Relaxed point defects in In7AlAs8 (F-43m)

Each is one defect in a periodic cell, named by the atoms that it adds and removes. Nearby atoms may have rearranged, and its site needn't be the most stable one. Unless it was free, the lattice is the bulk crystal's, which may come from another functional.

Ga in place of one As atom (Al4As31GaIn28, atomic moments summing to 1.1 μB), relaxed in r2SCAN+rVV10:
64
Lattice="0 12.0546 0 -12.0546 0 0 0 0 12.0546" pbc="T T T"
In -6.047 6.008 0.012
Al -0.014 6.021 0.002
In -3.018 9.038 -0.001
Al -6.035 12.042 0.001
As -7.501 1.43 1.432
As -10.625 4.556 1.431
As -1.455 7.461 1.438
As -4.596 10.601 1.437
As -1.53 1.498 1.494
As -4.518 4.498 1.493
As -7.556 7.538 1.492
As -10.558 10.526 1.493
In -9.069 0.002 3.013
In -12.052 2.986 3.012
In -6.054 3.014 2.993
In -9.041 6.003 2.993
In -3.022 6.022 3.006
In -6.033 9.033 3.006
In -0.012 9.026 2.998
In -3.031 12.045 2.998
As -4.546 1.495 4.533
As -1.507 4.514 4.51
As -10.561 7.51 4.532
As -7.541 10.548 4.51
As -10.659 1.396 4.59
Ga -7.445 4.612 4.632
As -4.55 7.506 4.571
As -1.441 10.615 4.569
In -9.029 3.025 5.896
In -3.013 3.013 6.022
Al -5.955 6.102 6.038
In -9.044 9.042 6.022
In -2.992 9.064 6.004
Al -0.02 12.036 6.035
In -0.005 6 6.052
In -6.055 12.049 6.052
As -1.454 1.441 7.467
As -7.58 1.51 7.517
As -10.544 4.476 7.517
As -4.574 4.584 7.476
As -7.472 7.482 7.476
As -1.517 7.534 7.532
As -4.522 10.538 7.533
As -10.616 10.601 7.467
In -3.021 0.014 9.035
In -6.042 3 9.011
In -0.008 3.013 9.031
In -9.054 6.014 9.012
In -12.042 9.033 9.035
In -9.044 12.047 9.03
In -3.007 6.029 9.056
In -6.027 9.049 9.057
As -10.573 1.482 10.541
As -7.541 4.513 10.532
As -1.52 10.536 10.535
As -4.614 1.429 10.601
As -1.443 4.573 10.608
As -10.626 7.442 10.601
As -4.539 7.517 10.56
As -7.484 10.612 10.609
In -9.054 3.001 12.031
In -3.022 3 12.013
In -9.056 9.033 12.013
In -0.017 12.039 12.052

Ga in place of one As atom (Al4As31GaIn28, charge +2), loosely relaxed in r2SCAN+rVV10:
64
Lattice="0 12.0546 0 -12.0546 0 0 0 0 12.0546" pbc="T T T"
In -9.052 3.003 0.016
In -5.968 6.086 0.038
In -0.597 11.459 0.043
In -3.011 3.011 0.06
Al -0.054 5.998 0.062
In -9.045 9.044 0.062
Al -6.057 12.002 0.062
As -7.493 1.44 1.454
As -1.535 1.421 1.501
As -4.534 4.51 1.546
As -10.617 4.561 1.454
As -7.547 7.519 1.547
As -1.447 7.481 1.468
As -10.633 10.522 1.502
As -4.575 10.607 1.468
In -9.112 0.028 2.984
In -12.029 2.942 2.983
In -6.062 3.013 3.041
In -9.042 5.989 3.041
In -3.033 6.057 3.018
In -5.999 9.021 3.017
In -3.094 0.033 3.064
In -12.019 8.961 3.065
As -1.493 4.503 4.48
As -7.551 10.561 4.478
As -1.461 10.594 4.539
As -10.619 1.438 4.623
As -4.587 1.507 4.606
As -7.477 4.576 4.622
As -4.605 7.45 4.619
As -10.546 7.467 4.605
In -9.039 3.015 6.045
In -3.077 3.114 5.988
In -8.935 8.974 5.987
In -3.009 9.045 5.966
Al -0.039 12.013 5.962
Al -6.036 6.016 6.067
In -0.018 5.954 6.082
In -6.1 12.034 6.082
As -1.424 1.475 7.458
As -4.59 4.607 7.53
As -7.446 7.462 7.531
As -1.581 7.51 7.544
As -4.546 10.47 7.546
As -10.573 10.629 7.453
As -7.579 1.505 7.603
As -10.549 4.475 7.603
In -3.248 0.179 8.889
In -11.873 8.811 8.887
In -6.031 3.021 9.064
In -9.035 6.023 9.067
In -3.048 6.033 9.134
In -6.023 9.004 9.137
In -9.046 0.04 9.179
In -12.014 3.007 9.179
Ga -0.264 11.786 9.231
As -7.518 4.536 10.595
As -4.615 1.437 10.699
As -1.473 4.573 10.656
As -10.619 7.441 10.699
As -4.387 7.665 10.667
As -7.482 10.582 10.658
As -10.794 1.26 10.798
In -2.749 9.306 12.05

Ga in place of one As atom (Al4As31GaIn28, charge -1, atomic moments summing to 0.6 μB), relaxed in r2SCAN+rVV10:
64
Lattice="0 12.0546 0 -12.0546 0 0 0 0 12.0546" pbc="T T T"
Al -0.01 6.007 0.016
Al -6.049 12.047 0.016
As -1.465 7.457 1.433
As -4.601 10.591 1.434
As -7.491 1.446 1.451
As -1.52 1.502 1.492
As -4.523 4.534 1.524
As -10.612 4.565 1.451
As -7.523 7.534 1.523
As -10.554 10.536 1.491
In -9.056 0.008 3.015
In -12.047 2.998 3.016
In -6.035 3.012 3.011
In -9.045 6.021 3.009
In -3.007 6.056 3.02
In -5.999 9.046 3.021
In -0.022 9.022 2.991
In -3.036 12.034 2.992
As -4.527 1.501 4.518
As -1.507 4.525 4.51
As -10.555 7.529 4.518
As -7.53 10.548 4.51
As -10.643 1.411 4.595
As -7.477 4.581 4.581
As -4.58 7.474 4.611
As -1.452 10.604 4.569
In -9.056 3 5.998
In -3.009 3.023 6.015
Al -6.031 6.025 6.029
In -0.004 6.03 6.035
In -9.033 9.048 6.015
In -6.025 12.05 6.036
In -3.002 9.053 6.054
Al -0.027 12.029 6.055
As -7.545 1.508 7.524
As -1.479 1.452 7.456
As -10.548 4.511 7.524
As -4.579 4.59 7.461
As -7.466 7.477 7.46
As -10.605 10.576 7.456
As -1.468 7.559 7.563
As -4.495 10.588 7.564
In -6.033 3.031 9.021
In -0.021 3.002 9.021
In -9.024 6.023 9.021
In -3.015 6.046 9.034
In -6.011 9.042 9.034
In -9.054 12.034 9.02
In -2.984 0.056 9.156
In -12.001 9.069 9.156
As -10.529 1.526 10.534
As -7.53 4.525 10.539
Ga -1.512 10.543 10.509
As -4.657 1.478 10.628
As -1.453 4.577 10.602
As -10.577 7.398 10.628
As -4.534 7.523 10.566
As -7.478 10.605 10.602
In -12.045 0.011 12.008
In -3.041 3.021 12.04
In -9.035 9.017 12.039
In -2.967 9.092 11.993
In -9.029 3.029 12.052
In -6.032 6.024 12.052

Ga in place of one As atom (Al4As31GaIn28, charge +1, atomic moments summing to 0.6 μB), relaxed in r2SCAN+rVV10:
64
Lattice="0 12.0546 0 -12.0546 0 0 0 0 12.0546" pbc="T T T"
In -9.018 3.029 0.016
In -6.043 5.999 0.028
Al -0.023 6.013 0.02
In -3.033 9.018 0.011
Al -6.034 12.024 0.019
As -7.474 1.437 1.442
As -10.609 4.572 1.443
As -1.521 1.468 1.463
As -4.519 4.512 1.534
As -1.468 7.441 1.458
As -7.53 7.521 1.536
As -10.57 10.519 1.469
As -4.608 10.58 1.46
In -9.044 0.016 3
In -12.03 3 2.999
In -6.034 3.002 3.022
In -9.043 6.01 3.024
In -3.016 6.035 3.036
In -6.011 9.028 3.038
In -0.035 9.024 2.996
In -3.02 12.011 2.995
As -4.503 1.493 4.51
As -1.495 4.521 4.518
As -10.554 7.541 4.512
As -7.526 10.55 4.518
As -10.624 1.422 4.575
As -7.463 4.581 4.584
As -4.581 7.463 4.615
As -1.44 10.604 4.575
In -5.993 0.004 6.034
In -9.037 3.008 5.991
In -3.016 3.031 6.012
Al -6.024 6.021 6.041
In -12.039 6.05 6.04
In -9.016 9.03 6.012
In -2.997 9.045 6.025
Al -0.005 12.041 6.022
As -1.424 1.479 7.434
As -10.565 10.625 7.434
As -7.511 1.518 7.511
As -10.528 4.53 7.515
As -4.562 4.593 7.47
As -7.455 7.482 7.469
As -1.492 7.576 7.587
As -4.474 10.55 7.58
In -2.966 0.115 9.049
In -6.007 3.028 9.018
In -0.007 3.047 9.014
In -9.017 6.037 9.02
In -8.994 12.043 9.012
In -3.013 6.036 9.063
In -6.012 9.031 9.061
In -11.923 9.086 9.054
As -10.494 1.551 10.482
As -7.529 4.515 10.543
As -4.612 1.448 10.635
As -1.444 4.579 10.608
As -10.596 7.434 10.637
As -4.554 7.493 10.579
Ga -1.585 10.467 10.561
As -7.467 10.601 10.608
In -11.951 0.083 11.994
In -3.027 3.031 12.043
In -9.01 9.015 12.045

Ga in place of one As atom (Al8As63GaIn56, charge -2), relaxed in r2SCAN+rVV10:
128
Lattice="-12.0546 0 12.0546 0 12.0546 12.0546 -12.0546 12.0546 0" pbc="T T T"
As -1.513 1.503 1.512
As -4.524 4.523 1.508
As -7.533 7.53 1.51
As -10.551 10.543 1.508
In -9.041 12.06 3.021
As -4.519 1.506 4.525
As -1.506 4.519 4.521
As -10.542 7.528 4.518
As -7.526 10.545 4.52
As -7.462 4.587 4.588
As -4.579 7.469 4.575
As -13.496 10.608 4.6
As -10.611 13.501 4.58
Al -6.022 6.04 6.027
In -9.038 9.051 6.03
Al -12.052 12.068 6.04
In -6.034 12.063 6.029
In -15.05 15.064 6.039
In -9.043 15.066 6.028
In -15.068 9.039 6.064
As -10.608 10.595 7.436
As -7.53 1.507 7.533
As -10.544 4.521 7.526
As -4.59 4.582 7.46
As -13.53 7.523 7.535
As -7.475 7.467 7.47
As -1.512 7.529 7.535
As -4.525 10.543 7.531
As -16.572 10.579 7.543
As -13.52 13.493 7.462
As -7.543 13.552 7.547
As -10.559 16.569 7.542
In -12.063 3.021 9.04
In -15.071 6.048 9.041
In -18.052 9.037 9.043
In -6.046 9.042 9.047
In -9.084 12.036 9.04
In -3.016 12.057 9.039
In -12.061 15.022 9.043
In -15.065 18.053 9.046
In -9.038 6.027 9.054
In -12.092 9.099 9.095
In -15.002 11.998 9.128
In -18.068 15.066 9.052
As -10.545 1.506 10.542
As -7.53 4.517 10.549
As -4.521 7.528 10.545
Ga -13.533 10.541 10.548
As -1.505 10.544 10.55
As -7.528 16.575 10.547
As -13.495 4.591 10.613
As -16.572 7.531 10.579
As -10.604 7.451 10.587
As -19.515 10.611 10.615
As -7.484 10.609 10.616
As -16.657 13.5 10.6
As -4.584 13.497 10.61
As -10.533 13.567 10.579
As -13.497 16.618 10.617
As -10.61 19.521 10.609
In -15.066 3.02 12.045
In -9.081 9.037 12.05
In -15.006 9.125 12
In -12.119 12.006 12.003
Al -12.064 18.079 12.05
In -12.053 0.004 12.057
In -9.045 3.021 12.065
In -6.035 6.027 12.063
Al -12.053 6.052 12.057
Al -18.083 12.075 12.065
Al -6.042 12.059 12.051
In -15.074 15.032 12.056
In -9.035 15.074 12.052
In -15.075 21.092 12.065
As -10.621 4.588 13.491
As -13.523 7.461 13.494
As -16.67 10.606 13.495
As -4.596 10.613 13.493
As -19.541 13.506 13.505
As -7.475 13.499 13.505
As -10.616 16.641 13.492
As -13.505 19.52 13.503
As -7.544 7.539 13.562
As -10.549 10.578 13.563
As -13.54 13.569 13.581
As -16.577 16.574 13.56
In -12.061 9.035 15.03
In -15.079 12.043 15.036
In -15.046 6.033 15.062
In -18.068 9.053 15.062
In -9.037 12.038 15.072
In -24.097 15.071 15.069
In -18.092 15.069 15.074
In -12.055 15.073 15.071
In -6.028 15.063 15.068
In -21.099 18.069 15.07
In -15.079 18.082 15.078
In -9.042 18.068 15.063
In -18.077 21.087 15.073
In -12.068 21.094 15.078
In -15.07 24.088 15.079
As -10.553 7.538 16.57
As -7.529 10.544 16.58
As -13.496 10.612 16.625
As -10.604 13.499 16.633
As -16.573 13.558 16.575
As -19.526 16.64 16.648
As -13.564 16.572 16.578
As -16.634 19.531 16.649
In -15.062 9.044 18.063
Al -12.06 12.061 18.068
In -15.078 15.073 18.09
In -9.038 15.064 18.075
In -24.104 18.078 18.079
Al -18.088 18.092 18.085
In -12.067 18.08 18.077
In -21.094 21.089 18.086
In -18.077 24.091 18.086
As -10.618 10.615 19.514
As -13.502 13.498 19.524
As -16.643 16.648 19.525
As -19.526 19.531 19.534
In -18.076 15.069 21.088
In -21.093 18.079 21.09
In -24.098 21.092 21.09
In -21.087 24.091 21.093
In -18.08 18.085 24.095
In -21.088 21.096 24.098
